Relaxed point defects in Li4Ca4Sb3As (P-62m)

Each is one defect in a periodic cell, named by the atoms that it adds and removes. Nearby atoms may have rearranged, and its site needn't be the most stable one. Unless it was free, the lattice is the bulk crystal's, which may come from another functional.

Li in place of one Sb atom (As9Ca36Li37Sb26, charge +4), loosely relaxed in r2SCAN+rVV10:
108
Lattice="0 0 13.4089 14.9336 0 0 7.4668 12.9329 0" pbc="T T T"
Li 9.16 0.084 -0.001
Li 13.992 1.524 0
Li 10.25 4.92 0
Sb 7.459 8.65 0
Li 14.488 9.05 0.002
Sb 11.8 10.4 0
Li 6.646 11.373 0
Li 14.137 11.932 -0.001
Ca 11.756 0.02 2.242
Ca 1.614 2.732 2.246
Ca 5.288 3.807 2.25
As 3.783 6.426 2.235
Ca 8.119 6.447 2.248
Ca 20.145 9.096 2.25
Sb 7.47 12.924 2.198
As 7.492 0.098 2.254
Ca 9.002 2.7 2.252
Ca 12.727 3.837 2.261
As 11.128 6.394 2.254
Ca 9.046 10.176 2.251
Ca 11.936 12.897 2.257
Ca 15.79 6.388 2.435
Ca 16.441 10.512 2.49
Ca 12.492 8.934 2.589
Sb 14.94 8.615 4.42
Li 1.774 0.014 4.475
Li 9.157 0.109 4.535
Li 6.614 1.519 4.483
Li 14.044 1.537 4.471
Sb 3.771 2.148 4.46
Sb 11.189 2.182 4.468
Sb 7.463 4.315 4.474
Sb 14.956 4.293 4.491
Li 2.966 4.962 4.52
Li 10.317 4.953 4.491
Li 12.892 6.359 4.545
Li 5.465 6.454 4.478
Li 17.876 7.956 4.516
Sb 7.435 8.599 4.463
Sb 11.155 10.79 4.508
Sb 18.681 10.8 4.497
Li 6.578 11.393 4.476
Li 14.028 11.51 4.534
Li 10.238 7.851 4.565
Ca 4.411 0.029 6.702
As 7.467 0.012 6.702
Ca 11.809 0.041 6.703
Sb 14.928 0.015 6.701
Ca 1.611 2.686 6.702
Ca 8.978 2.665 6.704
Ca 5.274 3.829 6.704
Ca 12.724 3.788 6.703
Ca 8.125 6.436 6.703
As 11.192 6.444 6.703
Ca 15.685 6.436 6.705
As 3.746 6.462 6.703
Ca 12.661 9.07 6.703
Ca 20.189 9.105 6.703
Ca 8.975 10.222 6.702
Ca 16.459 10.358 6.702
Li 10.238 7.852 8.84
Li 1.773 0.014 8.927
Li 9.156 0.108 8.869
Li 6.615 1.52 8.923
Li 14.043 1.536 8.933
Sb 3.771 2.147 8.947
Sb 11.19 2.182 8.939
Sb 7.463 4.316 8.933
Sb 14.955 4.291 8.911
Li 2.966 4.962 8.887
Li 10.318 4.953 8.916
Li 12.891 6.359 8.859
Li 5.465 6.456 8.925
Li 17.875 7.956 8.892
Sb 7.436 8.599 8.943
Sb 11.152 10.791 8.898
Sb 18.677 10.799 8.911
Li 21.509 11.395 8.929
Li 14.027 11.511 8.871
Sb 14.937 8.618 8.983
Ca 12.494 8.932 10.814
Ca 16.439 10.512 10.917
Ca 15.787 6.39 10.97
As 7.492 0.098 11.15
Ca 12.728 3.834 11.145
Ca 11.939 12.896 11.149
Ca 11.751 0.021 11.164
Ca 1.615 2.729 11.159
Ca 9.002 2.701 11.153
Ca 5.289 3.809 11.155
As 3.782 6.427 11.169
Ca 8.12 6.445 11.159
As 11.13 6.393 11.153
Ca 20.148 9.097 11.155
Ca 9.043 10.179 11.154
Sb 7.463 12.925 11.206
Li 1.719 0.132 13.404
Li 6.632 1.647 13.407
Sb 3.76 2.1 13.406
Sb 11.217 2.177 13.407
Sb 7.462 4.322 13.407
Sb 14.957 4.672 13.407
Li 2.958 4.977 13.407
Li 12.628 6.303 13.405
Li 5.528 6.419 13.405
Li 18.038 7.768 13.406
Li 10.346 7.854 13.407
Sb 18.244 10.579 13.404

Li in place of one Sb atom (As9Ca36Li37Sb26, charge -2, atomic moments summing to 0.5 μB), relaxed in r2SCAN+rVV10:
108
Lattice="0 0 13.4089 14.9336 0 0 7.4668 12.9329 0" pbc="T T T"
Li 1.878 0.001 0.016
Li 9.136 0 0.001
Li 6.597 1.489 0.013
Li 14.004 1.575 0.004
Sb 7.466 4.323 0
Li 2.897 5.009 0.006
Li 10.345 4.976 0.008
Li 5.455 6.481 0.011
Li 12.922 6.453 0.012
Li 10.365 7.925 0.007
Li 17.813 7.958 0.007
Sb 14.933 8.612 0.001
Li 14.062 11.445 0.013
Li 21.469 11.357 0.006
Li 0.03 0 2.228
Ca 4.276 0.004 2.227
As 7.449 -0.001 2.228
Ca 11.819 0.002 2.23
Ca 1.546 2.603 2.228
Ca 8.962 2.627 2.229
Ca 12.765 3.726 2.23
Ca 5.246 3.855 2.23
As 11.213 6.444 2.229
As 3.746 6.488 2.229
Ca 8.185 6.47 2.23
Ca 15.652 6.471 2.23
Ca 12.717 9.076 2.23
Ca 20.237 9.207 2.23
Ca 9.005 10.33 2.228
Ca 16.424 10.302 2.229
Li 1.875 0.001 4.438
Li 6.596 1.488 4.446
Li 10.344 4.975 4.45
Li 5.454 6.481 4.449
Li 12.921 6.453 4.448
Li 14.061 11.445 4.446
Li 9.136 0 4.455
Li 14.004 1.576 4.455
Sb 3.793 2.198 4.492
Sb 11.134 2.18 4.486
Sb 7.466 4.322 4.461
Sb 14.943 4.353 4.479
Li 2.897 5.007 4.452
Li 10.365 7.926 4.451
Li 17.812 7.958 4.451
Sb 7.475 8.58 4.48
Sb 14.931 8.612 4.46
Sb 11.257 10.736 4.494
Sb 18.599 10.752 4.486
Li 21.468 11.357 4.454
Ca 4.447 0.004 6.692
As 7.476 0 6.707
Ca 11.778 0.002 6.681
Sb 14.919 0.001 6.68
Ca 8.954 2.63 6.698
Ca 1.578 2.707 6.678
Ca 12.713 3.832 6.691
Ca 5.257 3.868 6.7
As 3.735 6.47 6.707
Ca 8.184 6.457 6.695
As 11.203 6.46 6.707
Ca 15.65 6.484 6.695
Ca 12.73 9.061 6.7
Ca 20.184 9.097 6.691
Ca 9.038 10.224 6.678
Ca 16.415 10.299 6.698
Li 1.786 0.001 8.935
Li 9.151 0 8.935
Li 6.606 1.483 8.932
Li 14.034 1.544 8.934
Sb 3.759 2.171 8.934
Sb 11.167 2.17 8.936
Sb 7.466 4.319 8.936
Sb 14.937 4.334 8.934
Li 10.346 4.98 8.934
Li 17.824 5.01 8.935
Li 5.448 6.48 8.932
Li 12.915 6.454 8.932
Li 10.359 7.923 8.935
Li 17.814 7.953 8.934
Sb 7.471 8.6 8.934
Sb 14.933 8.615 8.936
Sb 11.226 10.762 8.933
Sb 18.633 10.763 8.935
Li 21.499 11.39 8.934
Li 14.072 11.451 8.932
Ca 4.449 0.004 11.176
As 7.478 0 11.158
Ca 11.78 0.002 11.188
Sb 14.92 0 11.186
Ca 8.953 2.631 11.17
Ca 1.578 2.708 11.19
Ca 12.714 3.834 11.177
Ca 5.257 3.869 11.167
Ca 8.184 6.458 11.174
As 11.201 6.461 11.16
Ca 15.649 6.483 11.174
As 18.667 6.47 11.161
Ca 5.251 9.096 11.176
Ca 12.73 9.06 11.167
Ca 9.039 10.222 11.191
Ca 16.415 10.298 11.169
Sb 3.795 2.201 13.373
Sb 11.134 2.181 13.381
Sb 14.939 4.353 13.391
Sb 7.472 8.58 13.391
Sb 11.262 10.733 13.372
Sb 18.599 10.751 13.38

Li in place of one Sb atom (As9Ca36Li37Sb26, charge -4), relaxed in r2SCAN+rVV10:
108
Lattice="0 0 13.4089 14.9336 0 0 7.4668 12.9329 0" pbc="T T T"
Li 1.756 0.025 0.002
Li 6.635 1.482 0.008
Li 14.007 1.484 0.004
Sb 3.816 2.135 0.002
Li 14.917 4.355 -0.001
Li 12.882 6.515 0.003
Li 10.339 7.933 0.001
Li 17.791 7.891 -0.001
Sb 14.913 8.685 0.001
Sb 11.22 10.773 0
Ca 16.439 2.74 2.129
Ca 12.75 3.903 2.128
Ca 15.668 6.42 2.13
Ca 4.439 0.006 2.223
Ca 8.97 2.615 2.214
Ca 5.24 3.863 2.221
Ca 8.129 6.45 2.234
Ca 12.723 9.06 2.221
Ca 20.198 9.125 2.233
Ca 9.066 10.154 2.239
Ca 16.41 10.301 2.215
Sb 7.445 12.834 2.249
Ca 19.248 12.928 2.222
As 3.825 6.494 2.255
As 11.104 6.544 2.258
As 14.944 12.928 2.255
Li 1.777 0.007 4.45
Li 14.043 1.56 4.428
Li 10.352 4.995 4.439
Li 17.81 5.003 4.418
Li 12.921 6.456 4.421
Li 17.816 7.928 4.435
Li 9.155 0.002 4.468
Li 6.598 1.481 4.459
Sb 3.738 2.174 4.457
Sb 11.186 2.185 4.451
Sb 7.465 4.295 4.473
Sb 14.932 4.343 4.462
Li 5.464 6.469 4.471
Li 10.334 7.93 4.471
Sb 7.457 8.587 4.494
Sb 14.938 8.597 4.456
Sb 11.236 10.765 4.478
Sb 18.624 10.761 4.474
Li 6.562 11.346 4.486
Li 14.074 11.437 4.473
Ca 4.416 0.011 6.7
Ca 11.782 0.01 6.702
Sb 14.932 0.007 6.703
Ca 8.985 2.622 6.702
Ca 16.492 2.762 6.705
Ca 5.239 3.848 6.705
Ca 12.749 3.841 6.697
As 3.731 6.446 6.703
Ca 8.184 6.437 6.707
As 11.197 6.47 6.701
Ca 15.634 6.45 6.705
Ca 12.73 9.055 6.7
Ca 20.155 9.075 6.702
Ca 9.042 10.211 6.696
Ca 16.42 10.284 6.707
As 14.938 12.931 6.702
Li 6.595 1.482 8.937
Sb 3.737 2.172 8.946
Sb 7.464 4.293 8.933
Sb 14.928 4.344 8.943
Li 5.467 6.471 8.938
Li 10.337 7.93 8.929
Sb 7.459 8.585 8.906
Sb 14.935 8.595 8.95
Sb 11.232 10.764 8.926
Sb 18.625 10.757 8.932
Li 6.563 11.348 8.922
Li 14.073 11.43 8.938
Li 16.613 12.93 8.944
Li 1.777 0.008 8.956
Li 14.044 1.564 8.977
Sb 11.187 2.186 8.955
Li 10.353 4.997 8.962
Li 17.815 5.008 8.986
Li 12.925 6.456 8.983
Li 17.815 7.927 8.973
As 3.832 6.491 11.147
As 11.115 6.542 11.146
As 14.926 12.928 11.15
Ca 4.425 0.007 11.188
Ca 8.968 2.611 11.188
Ca 5.242 3.853 11.185
Ca 8.136 6.449 11.17
Ca 5.266 9.12 11.165
Ca 12.72 9.061 11.183
Ca 9.063 10.153 11.169
Ca 16.408 10.303 11.187
Sb 7.455 12.839 11.158
Ca 19.257 12.927 11.181
Ca 16.439 2.744 11.283
Ca 12.753 3.901 11.272
Ca 15.666 6.426 11.279
Sb 11.129 2.125 13.404
Sb 7.471 4.307 13.406
Li 2.94 5.002 13.401
Li 10.403 4.992 13.402
Li 5.454 6.468 13.401
Sb 7.46 8.585 13.407
Sb 18.629 10.747 13.405
Li 21.489 11.361 13.405
Li 14.052 11.469 13.398
Li 16.605 12.905 13.399

Li in place of one Sb atom (As9Ca36Li37Sb26, charge +1, atomic moments summing to 0.2 μB), loosely relaxed in r2SCAN+rVV10:
108
Lattice="0 0 13.4089 14.9336 0 0 7.4668 12.9329 0" pbc="T T T"
Sb 14.927 4.329 0.001
Li 5.444 6.466 -0.001
Sb 7.459 8.606 0.001
Ca 4.407 0.002 2.234
As 7.502 0 2.234
Ca 8.942 2.655 2.234
Ca 1.689 2.864 2.234
Ca 5.296 3.858 2.234
Ca 12.704 3.856 2.234
As 3.719 6.433 2.234
Ca 8.167 6.438 2.234
As 11.184 6.503 2.234
Ca 15.635 6.488 2.235
Ca 12.748 9.085 2.234
Ca 20.166 9.1 2.234
Ca 9.16 10.064 2.234
Ca 16.415 10.281 2.234
Li 7.507 12.916 2.232
Ca 19.063 12.911 2.235
Li 1.946 0.012 4.524
Li 9.119 0 4.493
Li 6.62 1.487 4.473
Sb 3.792 2.179 4.498
Sb 11.164 2.18 4.477
Sb 7.473 4.326 4.485
Sb 14.927 4.33 4.466
Li 2.911 5.028 4.494
Li 10.334 4.994 4.475
Li 5.444 6.465 4.468
Li 12.91 6.474 4.469
Li 10.376 7.906 4.496
Li 17.799 7.938 4.476
Sb 7.457 8.606 4.468
Sb 14.931 8.607 4.483
Sb 18.616 10.743 4.489
Sb 11.248 10.763 4.491
Li 21.406 11.293 4.548
Li 14.083 11.45 4.471
Li 13.958 1.639 4.559
Sb 14.93 0.001 6.638
As 7.492 0.001 6.711
Ca 8.953 2.641 6.712
Ca 16.516 2.749 6.698
Ca 5.277 3.868 6.715
Ca 12.708 3.864 6.718
As 3.726 6.454 6.707
Ca 8.174 6.457 6.71
As 11.194 6.477 6.705
Ca 15.64 6.47 6.71
Ca 12.73 9.074 6.714
Ca 20.166 9.069 6.718
Ca 9.053 10.193 6.697
Ca 16.421 10.296 6.713
Ca 11.942 12.93 6.72
Ca 19.214 12.929 6.7
Li 1.815 0.002 8.942
Li 9.147 0.002 8.938
Li 6.621 1.487 8.939
Li 14.023 1.566 8.937
Sb 3.762 2.17 8.938
Sb 11.174 2.174 8.938
Sb 7.469 4.32 8.937
Sb 14.931 4.332 8.938
Li 2.893 5.011 8.939
Li 10.335 4.991 8.938
Li 5.446 6.466 8.938
Li 12.913 6.471 8.938
Li 10.359 7.923 8.939
Li 17.801 7.941 8.938
Sb 7.463 8.603 8.938
Sb 14.933 8.613 8.939
Sb 11.227 10.766 8.939
Sb 18.638 10.759 8.937
Li 14.087 11.447 8.939
Li 21.488 11.367 8.937
As 7.494 0.001 11.167
Sb 14.927 0.001 11.24
Ca 8.954 2.641 11.165
Ca 16.517 2.747 11.179
Ca 5.277 3.87 11.161
Ca 12.708 3.863 11.158
As 3.727 6.456 11.17
Ca 8.175 6.457 11.166
As 11.195 6.476 11.171
Ca 15.641 6.47 11.167
Ca 12.73 9.073 11.163
Ca 20.166 9.071 11.158
Ca 9.053 10.194 11.18
Ca 16.422 10.295 11.165
Ca 11.945 12.93 11.158
Ca 19.211 12.929 11.177
Li 13.957 1.639 13.317
Li 21.406 11.293 13.327
Li 1.947 0.012 13.354
Li 9.12 0 13.384
Li 6.621 1.487 13.404
Sb 3.794 2.18 13.379
Sb 11.165 2.181 13.403
Sb 7.473 4.328 13.394
Li 2.912 5.028 13.383
Li 10.335 4.994 13.403
Li 12.911 6.473 13.407
Li 10.377 7.906 13.382
Li 17.8 7.939 13.401
Sb 14.932 8.606 13.394
Sb 18.617 10.745 13.389
Sb 11.25 10.763 13.385
Li 14.085 11.449 13.406

Li in place of one Sb atom (As9Ca36Li37Sb26, charge +3, atomic moments summing to 0.2 μB), relaxed in r2SCAN+rVV10:
108
Lattice="0 0 13.4089 14.9336 0 0 7.4668 12.9329 0" pbc="T T T"
Li 14.027 1.562 -0.001
Sb 14.945 4.491 -0.001
Li 10.271 4.919 -0.001
Sb 7.483 8.623 -0.001
Li 14.268 9.111 0
Sb 18.477 10.68 -0.001
As 7.494 0.036 2.239
Ca 11.781 0.012 2.232
Ca 1.604 2.731 2.236
Ca 8.994 2.661 2.245
Ca 5.267 3.843 2.243
As 11.174 6.41 2.248
As 3.736 6.459 2.224
Ca 8.155 6.453 2.244
Ca 5.251 9.096 2.247
Ca 9.04 10.184 2.238
Sb 7.483 12.926 2.205
Ca 12.731 3.814 2.258
Ca 15.698 6.418 2.331
Ca 11.921 12.917 2.263
Ca 16.476 10.414 2.378
Ca 12.528 8.973 2.562
Sb 14.942 8.62 4.438
Li 1.777 0.022 4.477
Li 9.161 0.056 4.507
Li 6.617 1.507 4.482
Li 14.047 1.542 4.47
Sb 3.772 2.164 4.46
Sb 11.184 2.169 4.467
Sb 7.466 4.313 4.468
Sb 14.951 4.315 4.476
Li 10.33 4.95 4.489
Li 2.928 4.989 4.494
Li 12.901 6.378 4.529
Li 5.457 6.463 4.477
Li 17.85 7.947 4.49
Sb 7.453 8.591 4.464
Sb 11.162 10.798 4.513
Sb 18.668 10.781 4.482
Li 6.578 11.392 4.471
Li 14.059 11.488 4.509
Li 10.265 7.863 4.561
Ca 4.423 0.037 6.703
As 7.47 0.001 6.702
Ca 11.798 0.023 6.703
Sb 14.926 0.022 6.702
Ca 8.974 2.641 6.702
Ca 1.602 2.712 6.702
Ca 5.268 3.849 6.703
Ca 12.73 3.793 6.703
Ca 8.14 6.439 6.703
As 11.198 6.449 6.703
Ca 15.669 6.443 6.703
As 3.737 6.465 6.703
Ca 5.26 9.094 6.703
Ca 12.685 9.076 6.702
Ca 8.973 10.223 6.702
Ca 16.459 10.338 6.703
Li 10.265 7.865 8.845
Li 1.777 0.022 8.928
Li 9.16 0.055 8.898
Li 6.617 1.507 8.924
Li 14.046 1.542 8.936
Sb 3.773 2.164 8.945
Sb 11.183 2.169 8.938
Sb 7.467 4.313 8.938
Sb 14.952 4.316 8.929
Li 10.33 4.95 8.917
Li 2.928 4.99 8.913
Li 12.9 6.378 8.875
Li 5.457 6.463 8.928
Li 17.85 7.947 8.916
Sb 7.452 8.592 8.943
Sb 11.163 10.797 8.891
Sb 18.668 10.781 8.925
Li 6.578 11.393 8.934
Li 14.058 11.488 8.896
Sb 14.94 8.619 8.966
Ca 12.529 8.973 10.843
Ca 16.475 10.413 11.028
Ca 12.732 3.813 11.147
Ca 15.696 6.418 11.076
Ca 11.92 12.917 11.142
As 7.493 0.037 11.165
Ca 11.78 0.012 11.173
Ca 1.603 2.731 11.17
Ca 8.994 2.661 11.16
Ca 5.268 3.844 11.163
As 11.175 6.41 11.157
As 3.735 6.459 11.181
Ca 8.156 6.454 11.163
Ca 5.251 9.096 11.159
Ca 9.041 10.184 11.168
Sb 7.482 12.926 11.2
Li 9.174 0.044 13.407
Li 1.761 0.074 13.406
Li 6.632 1.636 13.407
Sb 3.774 2.111 13.406
Sb 11.2 2.173 13.407
Sb 7.465 4.327 13.407
Li 2.923 5.002 13.407
Li 12.695 6.268 13.406
Li 5.502 6.444 13.407
Li 10.381 7.86 13.407
Li 17.991 7.864 13.407
Sb 11.638 10.499 13.407
Li 6.581 11.368 13.407
Li 14.079 11.93 13.407

Li in place of one Sb atom (As9Ca36Li37Sb26, charge -1, atomic moments summing to 0.8 μB), relaxed in r2SCAN+rVV10:
108
Lattice="0 0 13.4089 14.9336 0 0 7.4668 12.9329 0" pbc="T T T"
Li 6.601 1.484 0.005
Sb 7.465 4.312 -0.001
Li 10.345 4.976 0.007
Li 17.828 5.017 0
Li 5.452 6.476 0.007
Li 12.919 6.46 0.007
Li 10.361 7.916 0
Li 17.812 7.956 0.006
Sb 14.932 8.622 -0.001
Li 14.067 11.45 0.005
As 7.456 0 2.229
Li 14.927 0.001 2.229
Ca 8.958 2.626 2.229
Ca 16.48 2.685 2.229
Ca 12.768 3.76 2.229
Ca 5.261 3.861 2.23
As 3.74 6.477 2.229
Ca 8.177 6.451 2.23
As 11.207 6.456 2.229
Ca 15.645 6.475 2.23
Ca 12.722 9.076 2.23
Ca 5.297 9.176 2.23
Ca 9.019 10.251 2.229
Ca 16.431 10.311 2.229
Ca 11.806 12.93 2.229
Ca 19.296 12.929 2.229
Li 1.843 0.001 4.49
Li 9.143 0.001 4.459
Li 6.601 1.483 4.454
Li 14.011 1.594 4.492
Sb 3.774 2.186 4.474
Sb 11.153 2.175 4.473
Sb 7.465 4.311 4.462
Sb 14.938 4.358 4.475
Li 10.345 4.975 4.452
Li 17.827 5.016 4.459
Li 5.452 6.475 4.452
Li 12.919 6.46 4.451
Li 10.361 7.916 4.459
Li 17.812 7.957 4.453
Sb 7.47 8.576 4.475
Sb 14.933 8.623 4.462
Sb 11.24 10.748 4.475
Sb 18.618 10.757 4.474
Li 21.477 11.339 4.492
Li 14.067 11.45 4.454
Sb 0.001 0 6.692
As 7.473 0 6.703
Ca 8.953 2.628 6.698
Ca 16.504 2.732 6.69
Ca 12.716 3.848 6.696
Ca 5.264 3.865 6.697
Ca 8.181 6.445 6.698
As 3.732 6.463 6.703
As 11.2 6.468 6.703
Ca 15.647 6.482 6.699
Ca 12.725 9.071 6.697
Ca 20.177 9.088 6.696
Ca 9.042 10.205 6.69
Ca 16.426 10.309 6.698
Ca 11.909 12.93 6.697
Ca 19.247 12.929 6.692
Li 1.793 0.001 8.934
Li 9.147 0.001 8.934
Li 6.608 1.482 8.934
Li 14.035 1.552 8.933
Sb 3.76 2.172 8.935
Sb 11.17 2.172 8.934
Sb 7.465 4.311 8.935
Sb 14.933 4.342 8.934
Li 10.344 4.982 8.934
Li 17.826 5.012 8.934
Li 5.447 6.471 8.933
Li 12.914 6.464 8.933
Li 10.359 7.92 8.934
Li 17.811 7.95 8.934
Sb 7.466 8.591 8.935
Sb 14.932 8.623 8.935
Sb 11.227 10.761 8.935
Sb 18.636 10.76 8.934
Li 21.501 11.38 8.933
Li 14.074 11.451 8.934
As 7.475 0 11.164
Sb 14.932 0 11.171
Ca 8.953 2.629 11.17
Ca 16.503 2.731 11.178
Ca 12.716 3.848 11.171
Ca 5.264 3.866 11.171
Ca 8.18 6.445 11.17
As 3.731 6.464 11.164
As 11.199 6.469 11.164
Ca 15.647 6.482 11.17
Ca 12.724 9.071 11.171
Ca 20.178 9.088 11.171
Ca 9.042 10.205 11.178
Ca 16.426 10.308 11.17
Ca 11.911 12.93 11.171
Ca 19.246 12.929 11.176
Li 1.842 0.001 13.375
Li 9.142 0.001 13.407
Li 14.009 1.593 13.375
Sb 3.774 2.186 13.392
Sb 11.151 2.175 13.394
Sb 14.937 4.358 13.394
Sb 7.471 8.576 13.394
Sb 11.24 10.749 13.392
Sb 18.618 10.756 13.394
Li 21.475 11.34 13.375

Li in place of one Sb atom (As9Ca36Li37Sb26, charge -3, atomic moments summing to 0.3 μB), relaxed in r2SCAN+rVV10:
108
Lattice="0 0 13.4089 14.9336 0 0 7.4668 12.9329 0" pbc="T T T"
Li 1.854 0.002 0.038
Li 9.146 0 0.005
Li 6.594 1.49 0.014
Li 14.003 1.609 0.044
Sb 7.465 4.311 -0.001
Li 2.895 5.014 0.011
Li 10.345 4.968 0.013
Li 5.461 6.475 0.015
Li 12.926 6.461 0.015
Li 10.361 7.919 0.012
Li 17.813 7.965 0.013
Sb 14.931 8.624 -0.001
Li 21.469 11.325 0.044
Li 14.061 11.443 0.014
As 7.437 0 2.228
Ca 11.918 0 2.23
Li 14.927 0.001 2.228
Ca 8.963 2.62 2.23
Ca 16.432 2.609 2.227
Ca 12.799 3.699 2.23
Ca 5.252 3.858 2.23
As 11.215 6.441 2.23
As 3.749 6.492 2.23
Ca 8.183 6.456 2.231
Ca 15.651 6.473 2.231
Ca 12.708 9.081 2.23
Ca 20.261 9.235 2.23
Ca 8.972 10.33 2.228
Ca 16.433 10.314 2.23
Ca 11.739 12.928 2.227
Li 1.849 0.001 4.416
Li 9.146 0.001 4.446
Li 6.592 1.487 4.445
Li 14.003 1.608 4.417
Li 2.894 5.011 4.448
Li 10.346 4.967 4.443
Li 5.458 6.476 4.445
Li 12.925 6.459 4.445
Li 10.36 7.921 4.446
Li 17.814 7.965 4.442
Li 21.468 11.326 4.417
Li 14.059 11.443 4.445
Sb 3.786 2.197 4.486
Sb 11.132 2.182 4.492
Sb 7.464 4.31 4.466
Sb 14.945 4.384 4.499
Sb 7.477 8.548 4.498
Sb 14.931 8.624 4.465
Sb 11.253 10.735 4.487
Sb 18.597 10.752 4.491
As 7.467 0 6.709
Ca 11.803 -0.001 6.666
Sb 14.931 -0.001 6.669
Ca 8.952 2.624 6.695
Ca 16.492 2.707 6.665
Ca 12.718 3.836 6.686
Ca 5.26 3.867 6.694
Ca 8.19 6.44 6.697
As 3.739 6.47 6.712
As 11.206 6.46 6.713
Ca 15.656 6.488 6.696
Ca 12.716 9.071 6.694
Ca 20.18 9.099 6.686
Ca 9.034 10.23 6.664
Ca 16.425 10.312 6.695
Ca 11.898 12.928 6.685
Li 1.781 0.001 8.934
Li 9.156 0.001 8.935
Li 6.599 1.479 8.931
Li 14.042 1.542 8.936
Sb 3.752 2.173 8.933
Sb 11.172 2.164 8.933
Sb 7.465 4.309 8.934
Sb 14.94 4.339 8.933
Li 10.352 4.973 8.937
Li 17.823 5.008 8.935
Li 5.451 6.48 8.933
Li 12.917 6.455 8.933
Li 10.356 7.924 8.935
Li 17.819 7.958 8.937
Sb 7.473 8.597 8.933
Sb 14.932 8.624 8.934
Sb 11.218 10.76 8.934
Sb 18.64 10.77 8.931
Li 21.509 11.391 8.937
Li 14.065 11.453 8.931
Sb 0.003 0.001 11.2
As 7.47 0 11.158
Ca 8.949 2.627 11.173
Ca 16.493 2.71 11.203
Ca 12.717 3.84 11.181
Ca 5.262 3.869 11.172
Ca 8.188 6.439 11.172
As 3.736 6.467 11.156
As 11.204 6.462 11.155
Ca 15.654 6.489 11.173
Ca 12.718 9.068 11.172
Ca 20.178 9.095 11.181
Ca 9.034 10.228 11.204
Ca 16.424 10.31 11.174
Ca 11.9 12.928 11.183
Ca 19.273 12.93 11.203
Sb 3.792 2.202 13.377
Sb 11.133 2.183 13.376
Sb 14.94 4.386 13.371
Sb 7.474 8.549 13.371
Sb 11.258 10.731 13.376
Sb 18.599 10.75 13.38

Ca in place of one As atom (As8Ca37Li36Sb27, charge +1, atomic moments summing to 0.5 μB), relaxed in r2SCAN+rVV10:
108
Lattice="0 0 13.4089 14.9336 0 0 7.4668 12.9329 0" pbc="T T T"
Li 5.458 6.461 0.007
Li 12.922 6.469 0.005
Li 10.373 7.907 -0.001
Ca 3.634 0.007 2.234
Ca 16.505 2.839 2.234
Ca 9.125 2.853 2.233
Ca 5.33 3.741 2.234
Ca 12.74 3.855 2.234
Ca 8.169 6.448 2.235
As 11.195 6.47 2.235
Ca 15.628 6.478 2.235
As 18.656 6.469 2.235
Ca 5.284 9.076 2.234
Ca 12.803 9.181 2.236
Ca 16.613 10.04 2.235
Ca 9.048 10.092 2.235
Sb 7.592 12.931 2.235
Ca 14.46 12.887 2.243
Ca 19.205 12.929 2.234
Li 14.066 1.558 4.47
Sb 3.746 2.181 4.494
Sb 11.225 2.181 4.487
Sb 7.474 4.344 4.499
Sb 14.938 4.351 4.483
Li 2.9 5.024 4.472
Li 10.37 5.008 4.511
Li 5.457 6.463 4.462
Li 12.922 6.467 4.465
Li 10.372 7.906 4.47
Li 17.844 7.916 4.519
Sb 7.477 8.579 4.482
Sb 14.942 8.582 4.504
Sb 18.698 10.746 4.489
Sb 11.225 10.756 4.49
Li 6.602 11.371 4.47
Li 1.728 0.001 4.603
Li 16.808 12.927 4.596
Li 6.524 1.711 4.786
Li 13.997 11.21 4.815
Ca 4.407 0.001 6.716
Ca 9.007 2.653 6.706
Ca 16.509 2.741 6.725
Ca 12.732 3.842 6.715
Ca 5.235 3.918 6.738
As 11.194 6.449 6.717
Ca 8.184 6.454 6.723
Ca 15.652 6.473 6.725
As 18.664 6.48 6.718
Ca 12.703 9.007 6.74
Ca 5.272 9.088 6.716
Ca 9.047 10.189 6.723
Ca 16.479 10.272 6.708
Sb 7.478 12.93 6.733
As 14.954 12.93 6.663
Ca 19.292 12.931 6.723
Li 1.808 -0.001 8.938
Li 6.605 1.513 8.938
Li 14.046 1.559 8.94
Sb 3.769 2.176 8.939
Sb 11.186 2.167 8.94
Sb 7.475 4.308 8.939
Sb 14.935 4.343 8.939
Li 10.348 4.971 8.94
Li 17.823 5.032 8.939
Li 12.917 6.444 8.939
Li 5.452 6.484 8.939
Li 10.355 7.897 8.939
Li 17.819 7.957 8.94
Sb 7.473 8.586 8.939
Sb 14.942 8.621 8.939
Sb 11.238 10.756 8.938
Sb 18.656 10.764 8.94
Li 6.582 11.37 8.94
Li 14.072 11.415 8.936
Li 16.649 12.931 8.944
Ca 5.236 3.916 11.141
Ca 12.704 9.011 11.138
Sb 7.48 12.931 11.144
Ca 4.404 0.001 11.161
Ca 9.005 2.652 11.173
Ca 16.51 2.743 11.153
Ca 12.731 3.844 11.164
Ca 8.185 6.454 11.156
As 11.195 6.452 11.162
Ca 15.651 6.474 11.154
As 18.664 6.479 11.161
Ca 5.272 9.086 11.162
Ca 9.048 10.188 11.155
Ca 16.477 10.274 11.171
As 14.949 12.93 11.211
Ca 19.295 12.931 11.157
Li 6.524 1.705 13.098
Li 13.996 11.218 13.067
Li 1.728 0.001 13.275
Li 16.807 12.928 13.288
Li 14.067 1.559 13.407
Sb 3.744 2.18 13.385
Sb 11.227 2.182 13.39
Sb 7.474 4.343 13.379
Sb 14.939 4.352 13.395
Li 2.901 5.024 13.406
Li 10.372 5.009 13.367
Li 17.844 7.916 13.36
Sb 7.478 8.578 13.396
Sb 14.941 8.585 13.376
Sb 18.699 10.745 13.388
Sb 11.225 10.757 13.389
Li 6.603 11.371 13.407
